Relaxed surfaces of PtRb2I6 (Fm-3m)

Miller indices refer to the conventional cell with roughly a = 11.3 Å. A slab's termination, or an adsorbate's site, needn't be the most stable one. Unless it was free, the lattice is the bulk crystal's, which may come from another functional.

A (111) slab (12 I, 2 Pt and 4 Rb atoms), relaxed in r2SCAN:
18
Lattice="8.0442 0 0 -4.0221 6.9665 0 0 0 25.7521" pbc="T T F"
I 0 2.211 8.038
I -2.108 5.861 8.038
I 2.108 5.861 8.038
Rb 4.022 2.322 8.288
Pt 0 0 9.578
I 1.893 1.093 11.164
I 6.151 1.093 11.164
Rb 0 4.644 11.183
I 4.022 4.781 11.164
Rb 0 0 14.569
I -1.893 3.551 14.589
I 1.893 3.551 14.589
I 0 6.83 14.589
Pt 0 4.644 16.174
Rb 4.022 2.322 17.464
I 0 2.434 17.714
I -1.915 5.75 17.714
I 1.915 5.75 17.714

A (331) slab (24 I, 4 Pt and 8 Rb atoms), relaxed in r2SCAN:
36
Lattice="8.0442 0 0 4.0221 17.532 0 0 0 27.4392" pbc="T T F"
I 1.927 1.593 7.931
I 6.118 1.593 7.931
I 8.044 4.63 9.16
Rb 4.022 4.563 9.44
Pt 8.044 2 9.759
I 4.022 16.901 10.374
Rb 8.044 17.103 10.431
I 2.108 7.795 10.764
I 5.936 7.795 10.764
I 1.883 2.435 11.659
I 6.162 2.435 11.659
I 4.022 10.895 11.871
Rb 8.044 10.805 12.112
Pt 4.022 8.297 12.592
I 6.162 14.305 12.962
I 9.926 14.305 12.962
Rb 8.044 5.52 13.183
I 4.022 5.687 13.259
I 8.044 17.382 14.181
Rb 8.044 0.017 14.256
I 2.14 8.763 14.477
I 5.904 8.763 14.477
Pt 8.044 14.772 14.847
Rb 4.022 12.264 15.328
I 8.044 12.174 15.568
I 1.883 3.102 15.78
I 6.162 3.102 15.78
I 6.13 15.274 16.675
I 9.958 15.274 16.675
Rb 4.022 5.965 17.008
I 8.044 6.167 17.065
Pt 8.044 3.536 17.68
Rb 4.022 0.973 17.999
I 8.044 0.907 18.279
I 1.927 3.943 19.508
I 6.118 3.943 19.508

A (110) slab (18 I, 3 Pt and 6 Rb atoms), relaxed in r2SCAN:
27
Lattice="8.0442 0 0 0 11.3762 0 0 0 27.7554" pbc="T T F"
I 1.928 0 8.014
I 6.117 0 8.014
Pt 0 0 9.885
I 0 2.7 9.902
I 0 8.676 9.902
Rb 4.022 2.547 10.068
Rb 4.022 8.829 10.068
I 1.883 0 11.832
I 6.161 0 11.832
I 2.128 5.688 11.956
I 5.917 5.688 11.956
Rb 0 2.858 13.878
I 4.022 2.996 13.878
Pt 4.022 5.688 13.878
I 4.022 8.381 13.878
Rb 0 8.518 13.878
I 2.128 5.688 15.799
I 5.917 5.688 15.799
I 1.883 0 15.923
I 6.161 0 15.923
Rb 4.022 2.547 17.687
Rb 4.022 8.829 17.687
Pt 0 0 17.87
I 0 2.7 17.853
I 0 8.676 17.853
I 1.928 0 19.741
I 6.117 0 19.741

A (511) slab (30 I, 5 Pt and 10 Rb atoms), relaxed in r2SCAN:
45
Lattice="8.0442 0 0 -4.0221 20.8995 0 0 0 30.1308" pbc="T T F"
I 0 0.419 8.004
Rb 4.022 0.312 8.511
I 0 8.282 10.237
I -2.133 18.875 10.302
I 2.133 18.875 10.302
Rb 4.022 8.186 10.717
Pt 4.022 20.771 10.654
I 1.895 1.743 11.098
I 6.149 1.743 11.098
I 1.895 5.828 12.521
I 6.149 5.828 12.521
I 0 16.325 12.508
Rb 4.022 16.462 12.724
Pt 0 7.717 12.884
I 1.897 9.586 13.329
I 6.147 9.586 13.329
I 4.022 20.24 13.301
Rb 0 20.071 13.541
I -1.903 13.668 14.447
I 1.903 13.668 14.447
Rb 0 3.066 14.481
I 4.022 2.898 14.607
Pt 0 15.481 15.065
I 0 7.165 15.523
Rb 4.022 6.997 15.65
I -1.903 17.294 15.684
I 1.903 17.294 15.684
Rb 0 10.891 16.59
I 2.125 0.477 16.802
I 5.92 0.477 16.802
I 4.022 10.722 16.829
Pt 4.022 2.346 17.247
Rb 4.022 14.5 17.407
I 2.127 4.234 17.61
I 5.917 4.234 17.61
I 0 14.637 17.623
I 2.127 8.32 19.033
I 5.917 8.32 19.033
Rb 0 1.877 19.413
Pt 4.022 10.191 19.477
I -2.133 12.087 19.829
I 2.133 12.087 19.829
I 4.022 1.781 19.894
Rb 0 9.75 21.62
I 4.022 9.643 22.127
